Relaxed structures: Pmmn Cu3Sn(100) on Fm-3m Li2Te(111)

3 cells of Cu3Sn(100) on 4 of Li2Te(111), with [001] along [10-1]; the film is strained by −3.0% and −3.6% in the plane and +3.9% along its normal. The learned potential PET-MAD placed the film on the substrate, for up to three pairs of terminations. DFT then relaxed up to 6 Å on each side of the interface, with the rest of the substrate held and the rest of the film rigid, and the same atoms of each slab alone.

The interface (54 Cu, 40 Li, 18 Sn and 20 Te atoms), relaxed in r2SCAN+rVV10:
132
Lattice="4.5849 0 0 0 15.8825 0 0 0 44.8" pbc="T T F"
Li 2.299 1.327 7.237
Li 0.007 5.297 7.237
Li 2.299 9.268 7.237
Li 0.007 13.238 7.237
Te 0.005 2.649 7.904
Te 2.297 6.619 7.904
Te 0.005 10.59 7.904
Te 2.297 14.561 7.904
Li 0.007 0.005 8.87
Li 2.3 3.975 8.87
Li 0.007 7.946 8.87
Li 2.3 11.917 8.87
Li 4.584 2.646 10.716
Li 2.292 6.617 10.716
Li 4.584 10.588 10.716
Li 2.292 14.558 10.716
Te 0 0 11.653
Te 2.292 3.971 11.653
Te 0 7.941 11.653
Te 2.292 11.912 11.653
Li 2.292 1.324 12.589
Li 0 5.294 12.589
Li 2.292 9.265 12.589
Li 0 13.236 12.589
Li 0 0 14.461
Li 2.292 3.971 14.461
Li 0 7.941 14.461
Li 2.292 11.912 14.461
Te 2.292 1.324 15.397
Te 0 5.294 15.397
Te 2.292 9.265 15.397
Te 0 13.236 15.397
Li 0 2.647 16.333
Li 2.292 6.618 16.333
Li 0 10.588 16.333
Li 2.292 14.559 16.333
Li 2.292 1.324 18.205
Li 0 5.294 18.205
Li 2.292 9.265 18.205
Li 0 13.236 18.205
Te 0.005 2.675 19.129
Te 2.295 6.615 19.141
Te 0.002 10.596 19.118
Te 2.297 14.56 19.082
Li 0.007 0.015 19.924
Li 2.3 3.992 20.081
Li 0.004 7.965 20.064
Li 2.295 11.91 20.059
Li 2.311 14.521 21.849
Li 0.016 2.651 21.915
Li 2.303 6.666 21.949
Li 0.006 10.623 21.931
Te 0.028 0.01 22.667
Te 0.012 7.977 22.855
Te 2.301 11.95 22.854
Te 2.313 3.947 22.977
Li 0.009 5.29 23.567
Li 2.33 1.229 23.707
Li 2.307 9.259 23.847
Li 0.004 13.322 23.776
Cu 2.443 4.581 25.849
Sn 0.097 0.686 25.876
Cu 0.134 8.664 26.048
Sn 0.101 11.302 26.147
Cu 2.403 12.685 26.173
Cu 2.383 1.963 26.326
Cu 0.233 3.326 26.302
Sn 0.132 6.004 26.266
Cu 2.391 7.384 26.299
Cu 2.389 15.278 26.319
Cu 2.359 9.98 26.396
Cu 0.197 13.968 26.413
Sn 3.123 3.407 28.362
Cu 3.093 0.746 28.544
Cu 0.856 2.02 28.506
Cu 0.853 4.741 28.544
Cu 3.097 6.027 28.52
Cu 0.894 7.316 28.527
Sn 3.197 8.671 28.48
Cu 3.103 11.328 28.5
Cu 0.868 12.588 28.521
Sn 3.135 13.973 28.492
Cu 0.866 15.363 28.493
Cu 0.886 10.039 28.556
Cu 2.377 2.094 30.721
Cu 0.179 3.381 30.722
Cu 2.368 4.676 30.68
Cu 2.37 7.356 30.731
Cu 0.201 8.674 30.726
Cu 2.373 9.992 30.746
Cu 2.364 12.666 30.712
Cu 0.197 13.984 30.749
Cu 2.374 15.296 30.745
Sn 0.094 0.746 30.751
Sn 0.083 6.022 30.799
Sn 0.08 11.332 30.781
Cu 3.053 0.737 32.995
Cu 0.881 2.051 32.982
Sn 3.163 3.384 32.959
Cu 0.88 4.717 32.982
Cu 3.053 6.031 32.995
Cu 0.881 7.345 32.982
Sn 3.163 8.678 32.959
Cu 0.88 10.011 32.982
Cu 3.053 11.325 32.995
Cu 0.881 12.639 32.982
Sn 3.163 13.972 32.959
Cu 0.88 15.305 32.982
Sn 0.095 0.738 35.174
Cu 2.377 2.113 35.194
Cu 0.132 3.385 35.188
Cu 2.379 4.656 35.194
Sn 0.095 6.032 35.174
Cu 2.377 7.407 35.194
Cu 0.132 8.679 35.188
Cu 2.379 9.95 35.194
Sn 0.095 11.326 35.174
Cu 2.377 12.701 35.194
Cu 0.132 13.973 35.188
Cu 2.379 15.244 35.194
Cu 3.082 0.738 37.33
Cu 0.872 2.058 37.326
Cu 0.871 4.712 37.325
Cu 3.082 6.032 37.33
Cu 0.872 7.352 37.326
Cu 0.871 10.006 37.325
Cu 3.082 11.327 37.33
Cu 0.872 12.646 37.326
Cu 0.871 15.3 37.325
Sn 3.153 3.386 37.677
Sn 3.153 8.68 37.677
Sn 3.153 13.975 37.677

The strained slab of Pmmn Cu3Sn(100) alone (54 Cu and 18 Sn atoms), relaxed in r2SCAN+rVV10:
72
Lattice="4.5849 0 0 0 15.8825 0 0 0 25.6" pbc="T T F"
Sn 0.12 0.753 6.932
Sn 0.12 6.047 6.933
Sn 0.12 11.342 6.932
Cu 2.401 2.074 7.272
Cu 0.198 3.4 7.285
Cu 2.401 4.726 7.271
Cu 2.401 7.369 7.271
Cu 0.198 8.695 7.285
Cu 2.401 10.021 7.272
Cu 2.401 12.663 7.272
Cu 0.198 13.989 7.285
Cu 2.401 15.315 7.272
Cu 3.124 0.753 9.441
Cu 0.876 2.017 9.426
Sn 3.156 3.4 9.427
Cu 0.877 4.784 9.426
Cu 3.125 6.047 9.44
Cu 0.877 7.311 9.426
Sn 3.156 8.694 9.427
Cu 0.877 10.078 9.426
Cu 3.125 11.341 9.441
Cu 0.877 12.605 9.426
Sn 3.156 13.989 9.427
Cu 0.877 15.372 9.426
Sn 0.105 0.753 11.693
Cu 2.385 2.085 11.659
Cu 0.217 3.4 11.652
Cu 2.385 4.716 11.659
Sn 0.104 6.047 11.693
Cu 2.385 7.379 11.659
Cu 0.217 8.694 11.653
Cu 2.385 10.01 11.659
Sn 0.105 11.341 11.693
Cu 2.385 12.673 11.659
Cu 0.218 13.988 11.653
Cu 2.385 15.304 11.659
Cu 3.077 0.752 13.915
Cu 0.905 2.067 13.902
Sn 3.188 3.4 13.878
Cu 0.904 4.733 13.901
Cu 3.077 6.047 13.915
Cu 0.905 7.361 13.902
Sn 3.188 8.694 13.878
Cu 0.904 10.027 13.901
Cu 3.077 11.341 13.915
Cu 0.905 12.655 13.902
Sn 3.188 13.988 13.878
Cu 0.904 15.321 13.901
Sn 0.119 0.753 16.094
Cu 2.401 2.129 16.113
Cu 0.156 3.401 16.107
Cu 2.403 4.672 16.114
Sn 0.119 6.048 16.094
Cu 2.401 7.423 16.113
Cu 0.156 8.695 16.107
Cu 2.403 9.966 16.114
Sn 0.119 11.342 16.094
Cu 2.401 12.717 16.113
Cu 0.156 13.989 16.107
Cu 2.403 15.26 16.114
Cu 3.106 0.754 18.25
Cu 0.895 2.074 18.245
Cu 0.895 4.728 18.245
Cu 3.106 6.048 18.25
Cu 0.895 7.368 18.245
Cu 0.895 10.022 18.245
Cu 3.106 11.343 18.25
Cu 0.895 12.662 18.245
Cu 0.895 15.316 18.245
Sn 3.177 3.402 18.596
Sn 3.177 8.696 18.596
Sn 3.177 13.991 18.596
